Relaxed structures from a DFT study of the etch step (*O)3Si(CH3) + HF(g) → (*O)2SiF(CH3) + *OH (HF breaking the Si-O back bond) on α-cristobalite SiO2(101) with 4.9 single silanols per nm²

They can include metastable forms, forms that only their symmetry keeps from distorting, and reference structures, such as a clean host or a free molecule. Many lattices were held, and may come from another functional. Learned potentials proposed many of the starting structures, and made any amorphous part.

A slab (1 C, 1 F, 19 H, 63 O and 32 Si atoms), relaxed in r2SCAN+rVV10 with the first 40 atoms held:
116
Lattice="12.8567 0 0 -2.0524 12.6918 0 0 0 22.5" pbc="T T F"
H 7.08 2.814 6
H 3.353 5.987 6
H -0.375 9.16 6
H 8.755 12.333 6
H 1.73 0.184 6.474
H 10.859 3.357 6.474
H 7.132 6.53 6.474
H 3.405 9.703 6.474
O 5.86 1.102 7.332
O 2.133 4.275 7.332
O 11.262 7.448 7.332
O 7.535 10.621 7.332
Si 6.589 2.542 7.355
Si 2.862 5.715 7.355
Si -0.866 8.888 7.355
Si 8.264 12.061 7.355
Si 2.254 0.295 7.843
O 9.267 0.518 7.774
Si 11.383 3.467 7.843
O 5.539 3.691 7.774
Si 7.656 6.64 7.843
O 1.812 6.864 7.774
Si 3.929 9.813 7.843
O 10.941 10.037 7.774
O 0 2.816 7.898
O 9.129 5.989 7.898
O 5.402 9.162 7.898
O 1.675 12.335 7.898
Si 5.232 0.017 8.345
O 2.383 1.84 8.29
Si 1.505 3.19 8.345
O 11.512 5.013 8.29
Si 10.634 6.363 8.345
O 7.785 8.186 8.29
Si 6.907 9.536 8.345
O 4.058 11.358 8.29
O 7.806 2.577 8.414
O 4.078 5.75 8.414
O 0.351 8.923 8.414
O 9.481 12.096 8.414
Si 9.106 1.722 8.837
Si 5.38 4.889 8.845
Si 10.776 11.236 8.847
O 10.409 2.676 8.87
O 6.679 5.849 8.863
Si 1.652 8.065 8.853
O 2.953 9.023 8.867
O -0.775 12.189 8.868
O 5.262 0.636 9.833
O 1.553 3.853 9.816
O 10.69 7.032 9.809
O 6.865 10.173 9.837
O 8.941 1.134 10.34
O 5.227 4.241 10.314
O 10.522 10.651 10.331
O 1.473 7.482 10.351
O 0.236 2.123 11.242
O 9.262 5.352 11.195
Si 4.621 0.41 11.296
Si 0.942 3.581 11.278
Si 10.034 6.776 11.252
O 1.736 11.706 11.283
Si 6.289 10.093 11.356
O 5.446 8.704 11.487
O 3.633 1.662 11.602
O -0.127 4.74 11.637
O 9.006 7.96 11.608
O 5.451 11.405 11.749
Si 9.557 1.397 11.792
Si 5.745 4.539 11.819
Si 11.107 10.796 11.831
Si 1.987 7.672 11.877
O -0.291 10.121 11.908
O 11 0.745 12.022
O 5.879 6.133 12.017
O 7.216 3.919 12.099
O 3.459 7.06 12.095
O 9.63 2.949 12.205
O -1.565 12.354 12.229
Si 12.554 1.061 12.342
Si 8.758 4.315 12.332
O 2.083 9.237 12.281
Si 1.2 10.591 12.32
O 5.736 0.413 12.444
O 2.105 3.645 12.399
O 11.201 6.772 12.372
Si 5.002 7.442 12.401
O 7.553 10.035 12.376
Si 3.442 2.795 12.746
Si -0.345 5.904 12.746
O 4.705 3.806 12.818
O 0.943 6.875 12.832
Si 8.797 9.094 12.751
O 8.53 0.669 12.892
O 10.119 10.027 12.854
Si 4.899 12.249 13.131
H 8.43 1.167 13.728
H 4.051 9.97 13.678
O -0.137 1.699 13.83
O 8.992 4.965 13.807
O 1.261 11.279 13.795
O 5.179 7.728 13.984
H 9.91 4.969 14.12
H 0.757 1.665 14.198
O 3.115 2.112 14.187
O -0.735 5.235 14.183
O 8.421 8.375 14.165
C 4.526 10.79 14.213
H 8.775 7.491 14.318
H 6.068 7.954 14.288
F 7 0.566 14.515
H 3.712 1.417 14.485
H -0.25 4.449 14.455
H 5.462 10.4 14.629
H 1.335 10.695 14.553
H 3.908 11.091 15.06

A slab (1 C, 1 F, 19 H, 63 O and 32 Si atoms), relaxed in r2SCAN+rVV10 with the first 40 atoms held:
116
Lattice="12.8567 0 0 -2.0524 12.6918 0 0 0 22.5" pbc="T T F"
H 7.08 2.814 6
H 3.353 5.987 6
H -0.375 9.16 6
H 8.755 12.333 6
H 1.73 0.184 6.474
H 10.859 3.357 6.474
H 7.132 6.53 6.474
H 3.405 9.703 6.474
O 5.86 1.102 7.332
O 2.133 4.275 7.332
O 11.262 7.448 7.332
O 7.535 10.621 7.332
Si 6.589 2.542 7.355
Si 2.862 5.715 7.355
Si -0.866 8.888 7.355
Si 8.264 12.061 7.355
Si 2.254 0.295 7.843
O 9.267 0.518 7.774
Si 11.383 3.467 7.843
O 5.539 3.691 7.774
Si 7.656 6.64 7.843
O 1.812 6.864 7.774
Si 3.929 9.813 7.843
O 10.941 10.037 7.774
O 0 2.816 7.898
O 9.129 5.989 7.898
O 5.402 9.162 7.898
O 1.675 12.335 7.898
Si 5.232 0.017 8.345
O 2.383 1.84 8.29
Si 1.505 3.19 8.345
O 11.512 5.013 8.29
Si 10.634 6.363 8.345
O 7.785 8.186 8.29
Si 6.907 9.536 8.345
O 4.058 11.358 8.29
O 7.806 2.577 8.414
O 4.078 5.75 8.414
O 0.351 8.923 8.414
O 9.481 12.096 8.414
O 10.412 2.666 8.847
Si 10.769 11.24 8.848
Si 9.107 1.716 8.862
Si 5.374 4.888 8.854
O 6.677 5.842 8.861
Si 1.651 8.063 8.855
O 2.954 9.02 8.87
O -0.77 12.178 8.867
O 1.604 3.892 9.79
O 10.744 7.061 9.791
O 6.837 10.158 9.843
O 5.279 0.555 9.875
O 5.166 4.277 10.338
O 10.451 10.713 10.342
O 8.976 1.186 10.389
O 1.466 7.49 10.36
O 8.988 5.693 11.146
O 0.319 2.144 11.193
Si 10.03 6.915 11.217
O 5.675 8.223 11.198
O 1.625 11.572 11.17
Si 4.578 0.23 11.29
Si 1.015 3.6 11.252
Si 6.218 9.748 11.276
O 9.183 8.241 11.532
O 3.6 1.465 11.636
O -0.062 4.737 11.62
O 9.862 3.337 11.708
O 4.979 10.684 11.742
Si 9.607 1.734 11.794
O 7.271 3.88 11.923
Si 5.744 4.375 11.851
Si 1.923 7.673 11.903
Si 10.965 10.899 11.858
O -0.494 10.089 11.959
O 10.999 0.954 12.074
O 3.422 7.138 12.14
Si 8.764 4.444 12.153
O -1.598 12.439 12.235
Si 12.566 1.178 12.342
O 2.222 3.632 12.335
O 1.906 9.234 12.338
Si 1.006 10.57 12.277
O 5.727 5.894 12.369
O 11.165 6.718 12.354
Si 5.005 7.325 12.383
O 7.368 9.939 12.396
O 5.648 0.025 12.502
Si 3.437 2.638 12.736
Si -0.377 5.858 12.74
O 4.814 3.472 12.823
Si 8.744 9.187 12.76
O 0.896 6.853 12.852
O 9.914 10.294 12.932
O 8.618 1.628 13.046
Si 4.481 11.469 13.07
H 8.413 0.782 13.459
O 8.979 4.961 13.685
O 1.038 11.416 13.681
O -0.032 1.869 13.799
O 5.253 8.034 13.821
F 5.807 12.039 13.783
H 9.872 4.855 14.042
H 0.891 1.86 14.103
H 6.172 8.072 14.123
O 8.43 8.327 14.106
O 2.984 1.955 14.152
O -0.757 5.136 14.151
H 8.829 7.453 14.201
H 3.254 1.032 14.253
H -0.413 4.244 14.289
H 3.059 9.78 14.268
C 3.763 10.571 14.5
H 0.702 10.965 14.461
H 4.596 10.127 15.047
H 3.281 11.311 15.146

A slab (1 C, 1 F, 19 H, 63 O and 32 Si atoms), relaxed in r2SCAN+rVV10 with the first 40 atoms held:
116
Lattice="12.8567 0 0 -2.0524 12.6918 0 0 0 22.5" pbc="T T F"
H 7.08 2.814 6
H 3.353 5.987 6
H -0.375 9.16 6
H 8.755 12.333 6
H 1.73 0.184 6.474
H 10.859 3.357 6.474
H 7.132 6.53 6.474
H 3.405 9.703 6.474
O 5.86 1.102 7.332
O 2.133 4.275 7.332
O 11.262 7.448 7.332
O 7.535 10.621 7.332
Si 6.589 2.542 7.355
Si 2.862 5.715 7.355
Si -0.866 8.888 7.355
Si 8.264 12.061 7.355
Si 2.254 0.295 7.843
O 9.267 0.518 7.774
Si 11.383 3.467 7.843
O 5.539 3.691 7.774
Si 7.656 6.64 7.843
O 1.812 6.864 7.774
Si 3.929 9.813 7.843
O 10.941 10.037 7.774
O 0 2.816 7.898
O 9.129 5.989 7.898
O 5.402 9.162 7.898
O 1.675 12.335 7.898
Si 5.232 0.017 8.345
O 2.383 1.84 8.29
Si 1.505 3.19 8.345
O 11.512 5.013 8.29
Si 10.634 6.363 8.345
O 7.785 8.186 8.29
Si 6.907 9.536 8.345
O 4.058 11.358 8.29
O 7.806 2.577 8.414
O 4.078 5.75 8.414
O 0.351 8.923 8.414
O 9.481 12.096 8.414
Si 9.109 1.722 8.847
Si 1.648 8.063 8.848
O 10.408 2.68 8.862
Si 5.379 4.893 8.853
O 6.679 5.851 8.865
O 2.954 9.017 8.869
Si 10.778 11.238 8.853
O -0.773 12.19 8.866
O 5.257 0.621 9.843
O 1.542 3.842 9.819
O 10.672 7.023 9.814
O 6.892 10.17 9.834
O 8.945 1.145 10.343
O 1.43 7.449 10.326
O 10.558 10.668 10.349
O 5.201 4.321 10.356
O 0.144 2.139 11.229
O 9.177 5.38 11.198
Si 9.988 6.779 11.248
Si 4.617 0.415 11.309
Si 0.884 3.579 11.262
O 5.458 8.561 11.329
Si 6.259 9.976 11.304
O 1.731 11.72 11.343
O 3.615 1.652 11.606
O -0.165 4.761 11.598
O 8.981 7.992 11.583
O 5.271 11.191 11.682
Si 9.446 1.404 11.862
Si 5.689 4.535 11.887
Si 1.913 7.658 11.854
Si 11.076 10.849 11.874
O -0.316 10.2 12.042
O 10.908 0.773 12.119
O 7.162 3.929 12.136
O 3.387 7.028 12.068
O 9.582 2.98 12.195
O 2.064 9.224 12.198
Si 8.71 4.328 12.346
O 5.803 6.11 12.252
O -1.639 12.41 12.271
O 5.772 0.448 12.439
Si 12.461 1.112 12.371
O 2.046 3.63 12.389
O 11.143 6.765 12.381
Si 4.91 7.445 12.36
O 7.448 9.977 12.401
Si 1.216 10.588 12.382
Si -0.4 5.89 12.738
O 8.381 0.686 12.826
Si 3.369 2.77 12.75
O 0.875 6.884 12.823
Si 8.756 9.094 12.751
O 10.037 10.077 12.849
Si 5.082 12.335 12.84
O 4.639 3.77 12.85
O -0.165 1.809 13.828
O 8.947 5.012 13.808
O 4.98 8.045 13.894
O 1.43 11.154 13.889
H 9.856 4.971 14.141
H 0.74 1.763 14.17
O 3.007 2.059 14.171
O -0.762 5.171 14.154
O 8.397 8.355 14.156
H -0.39 4.296 14.315
H 8.738 7.462 14.289
H 5.86 8.209 14.262
H 3.49 1.26 14.41
H 1.806 10.504 14.502
C 4.971 11.636 14.529
H 4.14 10.939 14.638
H 3.685 8.64 14.678
H 5.9 11.114 14.779
F 2.902 8.994 15.098
H 4.839 12.439 15.259

A slab (1 C, 1 F, 19 H, 63 O and 32 Si atoms), relaxed in r2SCAN+rVV10 with the first 40 atoms held:
116
Lattice="12.8567 0 0 -2.0524 12.6918 0 0 0 22.5" pbc="T T F"
H 7.08 2.814 6
H 3.353 5.987 6
H -0.375 9.16 6
H 8.755 12.333 6
H 1.73 0.184 6.474
H 10.859 3.357 6.474
H 7.132 6.53 6.474
H 3.405 9.703 6.474
O 5.86 1.102 7.332
O 2.133 4.275 7.332
O 11.262 7.448 7.332
O 7.535 10.621 7.332
Si 6.589 2.542 7.355
Si 2.862 5.715 7.355
Si -0.866 8.888 7.355
Si 8.264 12.061 7.355
Si 2.254 0.295 7.843
O 9.267 0.518 7.774
Si 11.383 3.467 7.843
O 5.539 3.691 7.774
Si 7.656 6.64 7.843
O 1.812 6.864 7.774
Si 3.929 9.813 7.843
O 10.941 10.037 7.774
O 0 2.816 7.898
O 9.129 5.989 7.898
O 5.402 9.162 7.898
O 1.675 12.335 7.898
Si 5.232 0.017 8.345
O 2.383 1.84 8.29
Si 1.505 3.19 8.345
O 11.512 5.013 8.29
Si 10.634 6.363 8.345
O 7.785 8.186 8.29
Si 6.907 9.536 8.345
O 4.058 11.358 8.29
O 7.806 2.577 8.414
O 4.078 5.75 8.414
O 0.351 8.923 8.414
O 9.481 12.096 8.414
Si 9.105 1.72 8.844
Si 5.375 4.891 8.848
Si 10.777 11.237 8.85
O 10.407 2.676 8.867
O 6.681 5.844 8.866
Si 1.653 8.067 8.852
O 2.954 9.024 8.865
O -0.773 12.188 8.867
O 5.282 0.643 9.831
O 1.517 3.832 9.826
O 10.682 6.995 9.827
O 6.932 10.175 9.828
O 8.917 1.13 10.339
O 5.151 4.296 10.331
O 10.548 10.657 10.34
O 1.476 7.506 10.356
Si 4.642 0.414 11.29
O 0.131 2.16 11.286
Si 0.894 3.59 11.294
O 9.213 5.384 11.285
Si 10.045 6.771 11.288
O 5.535 8.539 11.316
Si 6.319 9.954 11.302
O 1.787 11.698 11.283
O 3.626 1.624 11.611
O 9.042 7.991 11.612
O -0.129 4.785 11.656
O 5.341 11.19 11.66
Si 9.455 1.381 11.839
Si 5.694 4.496 11.843
Si 1.99 7.704 11.882
Si 11.092 10.849 11.852
O 7.163 3.835 11.984
O -0.296 10.19 11.985
O 10.9 0.715 12.073
O 3.462 7.083 12.084
O 9.583 2.946 12.203
O 5.848 6.063 12.198
O -1.618 12.41 12.236
Si 8.676 4.283 12.333
O 2.094 9.268 12.292
Si 1.218 10.622 12.341
O 5.796 0.42 12.422
Si 12.445 1.089 12.38
O 2.084 3.615 12.388
O 11.205 6.763 12.411
Si 5.007 7.433 12.387
O 7.506 9.982 12.401
Si 3.395 2.747 12.759
O 4.673 3.738 12.843
Si -0.312 5.93 12.799
O 0.949 6.936 12.843
Si 8.808 9.098 12.769
Si 5.088 12.292 12.828
O 8.377 0.702 12.865
O 10.089 10.084 12.865
O 8.835 4.932 13.819
O 1.342 11.357 13.797
O 12.561 1.705 13.875
O 5.169 8.003 13.895
H 8.184 1.751 14.166
H 0.591 1.896 14.208
O 3.062 2.024 14.177
H 6.07 8.114 14.226
O 8.454 8.378 14.184
H 3.417 1.136 14.305
O -0.434 5.301 14.282
H 11.734 4.645 14.426
H 8.858 7.519 14.358
H 8.569 4.316 14.518
H 4.226 10.737 14.497
C 4.952 11.554 14.496
H 1.125 10.837 14.575
H 5.916 11.146 14.813
F 8.045 2.394 14.851
H 4.639 12.3 15.233

A slab (1 C, 1 F, 19 H, 63 O and 32 Si atoms), relaxed in r2SCAN+rVV10 with the first 40 atoms held:
116
Lattice="12.8567 0 0 -2.0524 12.6918 0 0 0 22.5" pbc="T T F"
H 7.08 2.814 6
H 3.353 5.987 6
H -0.375 9.16 6
H 8.755 12.333 6
H 1.73 0.184 6.474
H 10.859 3.357 6.474
H 7.132 6.53 6.474
H 3.405 9.703 6.474
O 5.86 1.102 7.332
O 2.133 4.275 7.332
O 11.262 7.448 7.332
O 7.535 10.621 7.332
Si 6.589 2.542 7.355
Si 2.862 5.715 7.355
Si -0.866 8.888 7.355
Si 8.264 12.061 7.355
Si 2.254 0.295 7.843
O 9.267 0.518 7.774
Si 11.383 3.467 7.843
O 5.539 3.691 7.774
Si 7.656 6.64 7.843
O 1.812 6.864 7.774
Si 3.929 9.813 7.843
O 10.941 10.037 7.774
O 0 2.816 7.898
O 9.129 5.989 7.898
O 5.402 9.162 7.898
O 1.675 12.335 7.898
Si 5.232 0.017 8.345
O 2.383 1.84 8.29
Si 1.505 3.19 8.345
O 11.512 5.013 8.29
Si 10.634 6.363 8.345
O 7.785 8.186 8.29
Si 6.907 9.536 8.345
O 4.058 11.358 8.29
O 7.806 2.577 8.414
O 4.078 5.75 8.414
O 0.351 8.923 8.414
O 9.481 12.096 8.414
Si 5.379 4.892 8.848
Si 10.776 11.238 8.849
Si 9.109 1.721 8.85
O 10.409 2.679 8.863
O 6.681 5.847 8.867
Si 1.649 8.065 8.853
O 2.953 9.02 8.867
O -0.772 12.189 8.868
O 5.239 0.63 9.839
O 1.543 3.847 9.815
O 10.681 7.023 9.814
O 6.907 10.172 9.831
O 8.946 1.151 10.349
O 5.198 4.298 10.346
O 1.45 7.483 10.349
O 10.539 10.663 10.339
O 0.183 2.124 11.242
O 9.219 5.354 11.195
Si 4.63 0.409 11.318
Si 0.905 3.572 11.264
Si 10.01 6.766 11.251
O 5.472 8.552 11.308
Si 6.27 9.964 11.3
O 1.776 11.693 11.351
O 3.612 1.629 11.645
O -0.153 4.74 11.614
O 8.989 7.964 11.594
O 5.29 11.186 11.671
Si 9.46 1.383 11.87
Si 5.723 4.536 11.855
Si 1.942 7.662 11.883
Si 11.075 10.829 11.857
O -0.317 10.166 11.986
O 10.931 0.76 12.1
O 7.189 3.919 12.119
O 3.417 7.044 12.088
O 9.6 2.957 12.221
O 5.817 6.1 12.212
Si 8.739 4.312 12.345
O 2.05 9.219 12.3
O -1.623 12.385 12.267
O 5.809 0.461 12.414
Si 12.483 1.09 12.369
O 2.089 3.643 12.368
O 11.169 6.759 12.38
Si 4.948 7.458 12.386
O 7.465 9.962 12.394
Si 1.195 10.588 12.377
Si -0.38 5.879 12.745
O 8.411 0.651 12.841
Si 3.388 2.772 12.766
O 0.902 6.861 12.835
Si 8.765 9.076 12.753
O 10.053 10.055 12.845
Si 5.094 12.318 12.84
O 4.722 3.72 12.861
O -0.15 1.774 13.834
O 8.953 5.011 13.804
O 5.085 8.029 13.895
O 1.312 11.254 13.856
H 0.741 1.695 14.203
O 3.042 2.161 14.227
H 5.687 2.885 14.201
H 9.853 4.957 14.159
O -0.748 5.169 14.166
H 5.978 8.189 14.225
O 8.426 8.344 14.166
H -0.371 4.296 14.333
H 8.726 7.433 14.275
H 4.138 10.811 14.509
C 4.916 11.578 14.503
H 1.166 10.686 14.616
H 3.779 1.79 14.729
H 5.855 11.112 14.815
F 5.811 2.28 14.908
H 4.656 12.351 15.23

A slab (1 C, 1 F, 19 H, 63 O and 32 Si atoms), relaxed in r2SCAN+rVV10 with the first 40 atoms held:
116
Lattice="12.8567 0 0 -2.0524 12.6918 0 0 0 22.5" pbc="T T F"
H 7.08 2.814 6
H 3.353 5.987 6
H -0.375 9.16 6
H 8.755 12.333 6
H 1.73 0.184 6.474
H 10.859 3.357 6.474
H 7.132 6.53 6.474
H 3.405 9.703 6.474
O 5.86 1.102 7.332
O 2.133 4.275 7.332
O 11.262 7.448 7.332
O 7.535 10.621 7.332
Si 6.589 2.542 7.355
Si 2.862 5.715 7.355
Si -0.866 8.888 7.355
Si 8.264 12.061 7.355
Si 2.254 0.295 7.843
O 9.267 0.518 7.774
Si 11.383 3.467 7.843
O 5.539 3.691 7.774
Si 7.656 6.64 7.843
O 1.812 6.864 7.774
Si 3.929 9.813 7.843
O 10.941 10.037 7.774
O 0 2.816 7.898
O 9.129 5.989 7.898
O 5.402 9.162 7.898
O 1.675 12.335 7.898
Si 5.232 0.017 8.345
O 2.383 1.84 8.29
Si 1.505 3.19 8.345
O 11.512 5.013 8.29
Si 10.634 6.363 8.345
O 7.785 8.186 8.29
Si 6.907 9.536 8.345
O 4.058 11.358 8.29
O 7.806 2.577 8.414
O 4.078 5.75 8.414
O 0.351 8.923 8.414
O 9.481 12.096 8.414
Si 10.78 11.24 8.85
Si 9.104 1.717 8.853
O 10.406 2.676 8.862
Si 5.378 4.891 8.853
O 6.68 5.845 8.865
Si 1.649 8.066 8.854
O 2.956 9.022 8.875
O -0.769 12.191 8.866
O 5.273 0.652 9.83
O 1.527 3.841 9.819
O 10.645 7.012 9.823
O 6.921 10.143 9.834
O 8.917 1.131 10.345
O 5.176 4.299 10.345
O 1.438 7.511 10.358
O 10.588 10.677 10.351
O 0.017 2.203 11.213
Si 0.828 3.605 11.247
O 9.095 5.44 11.245
Si 4.602 0.456 11.276
Si 9.946 6.819 11.262
O 5.583 8.357 11.275
Si 6.212 9.858 11.258
O 1.897 11.66 11.325
O 3.441 1.571 11.496
H 4.131 10.558 11.505
O 5.02 10.931 11.504
O -0.174 4.829 11.565
O 8.978 8.066 11.585
Si 9.384 1.409 11.869
Si 5.635 4.443 11.891
Si 1.921 7.687 11.895
Si 11.06 10.922 11.88
O 9.561 2.999 12.135
O 7.124 3.852 12.118
O 3.389 7.06 12.094
O -0.31 10.324 12.102
O 10.836 0.767 12.16
O -1.673 12.492 12.244
Si 8.658 4.321 12.338
O 2.051 9.254 12.304
O 5.672 0.695 12.449
Si 12.381 1.165 12.366
O 1.982 3.598 12.385
O 5.724 5.979 12.357
O 11.108 6.791 12.393
Si 4.941 7.387 12.413
O 7.378 10.032 12.369
Si 1.235 10.645 12.41
Si 3.272 2.665 12.688
Si -0.424 5.925 12.733
Si 8.709 9.186 12.733
O 4.586 3.603 12.798
O 0.849 6.922 12.839
O 9.998 10.167 12.837
O 8.316 0.732 12.86
Si 6.861 0.593 13.545
O -0.23 1.866 13.82
O 8.866 4.93 13.835
O 5.045 8.074 13.873
O 1.394 11.325 13.888
H 0.68 1.816 14.15
O 2.922 1.896 14.086
O -0.771 5.17 14.134
H 3.186 0.969 14.158
H 9.777 4.918 14.163
H 5.923 8.309 14.2
O 8.362 8.47 14.152
F 4.672 11.835 14.2
H -0.42 4.28 14.258
H 2.222 11.139 14.346
H 8.785 7.63 14.355
H 6.79 2.837 14.544
C 6.638 1.814 14.893
H 5.633 1.755 15.32
H 7.358 1.618 15.693

A slab (1 C, 1 F, 19 H, 63 O and 32 Si atoms), relaxed in r2SCAN+rVV10 with the first 40 atoms held:
116
Lattice="12.8567 0 0 -2.0524 12.6918 0 0 0 22.5" pbc="T T F"
H 7.08 2.814 6
H 3.353 5.987 6
H -0.375 9.16 6
H 8.755 12.333 6
H 1.73 0.184 6.474
H 10.859 3.357 6.474
H 7.132 6.53 6.474
H 3.405 9.703 6.474
O 5.86 1.102 7.332
O 2.133 4.275 7.332
O 11.262 7.448 7.332
O 7.535 10.621 7.332
Si 6.589 2.542 7.355
Si 2.862 5.715 7.355
Si -0.866 8.888 7.355
Si 8.264 12.061 7.355
Si 2.254 0.294 7.843
O 9.266 0.518 7.774
Si 11.383 3.467 7.843
O 5.539 3.691 7.774
Si 7.656 6.64 7.843
O 1.812 6.864 7.774
Si 3.929 9.813 7.843
O 10.942 10.037 7.774
O 0 2.816 7.898
O 9.129 5.989 7.898
O 5.402 9.162 7.898
O 1.675 12.335 7.898
Si 5.232 0.017 8.345
O 2.383 1.84 8.29
Si 1.505 3.19 8.345
O 11.512 5.013 8.29
Si 10.634 6.363 8.345
O 7.785 8.186 8.29
Si 6.907 9.536 8.345
O 4.058 11.358 8.29
O 7.806 2.577 8.414
O 4.078 5.75 8.414
O 0.351 8.923 8.414
O 9.48 12.096 8.414
Si 10.777 11.24 8.848
Si 9.106 1.717 8.852
O 10.407 2.676 8.863
Si 5.378 4.892 8.855
O 6.682 5.844 8.865
Si 1.651 8.068 8.855
O 2.957 9.017 8.868
O -0.77 12.188 8.869
O 5.283 0.642 9.833
O 1.538 3.837 9.821
O 10.665 7.012 9.822
O 6.899 10.171 9.827
O 8.93 1.133 10.348
O 10.55 10.675 10.344
O 5.187 4.309 10.354
O 1.437 7.53 10.366
O 0.061 2.171 11.218
O 9.108 5.445 11.237
O 5.681 8.305 11.243
Si 4.615 0.44 11.278
Si 0.852 3.584 11.252
Si 9.978 6.811 11.262
Si 6.25 9.833 11.263
O 1.853 11.678 11.342
O 3.475 1.579 11.492
O 5.043 10.872 11.548
O -0.167 4.792 11.576
O 9.014 8.055 11.593
Si 9.417 1.432 11.86
Si 5.653 4.439 11.901
Si 1.934 7.693 11.9
Si 11.059 10.892 11.863
O -0.321 10.258 12.027
O 9.606 3.021 12.105
O 7.147 3.849 12.12
O 3.42 7.096 12.062
O 10.858 0.77 12.163
O -1.656 12.456 12.244
Si 8.681 4.324 12.329
O 5.699 0.67 12.446
Si 12.412 1.138 12.369
O 2.009 3.592 12.39
O 5.726 5.965 12.396
O 11.14 6.771 12.392
Si 4.974 7.393 12.386
O 2.012 9.24 12.38
O 7.415 9.996 12.382
Si 1.206 10.636 12.389
H 4.703 10.829 12.452
Si 3.298 2.657 12.691
Si -0.397 5.899 12.735
O 4.615 3.589 12.812
O 0.891 6.876 12.838
Si 8.741 9.156 12.752
O 8.338 0.812 12.877
O 10.023 10.145 12.856
Si 6.884 0.619 13.543
O -0.192 1.829 13.827
O 8.892 4.922 13.831
O 5.077 8.131 13.826
O 1.332 11.399 13.836
H 3.204 0.938 14.125
H 0.728 1.797 14.135
O 2.949 1.871 14.081
H 9.808 4.915 14.147
O -0.751 5.159 14.145
F 4.795 11.816 14.128
H 5.962 8.299 14.175
O 8.401 8.43 14.169
H -0.393 4.273 14.28
H 8.796 7.571 14.347
H 6.731 2.813 14.616
H 1.293 10.857 14.629
C 6.61 1.776 14.933
H 5.605 1.668 15.349
H 7.334 1.577 15.728
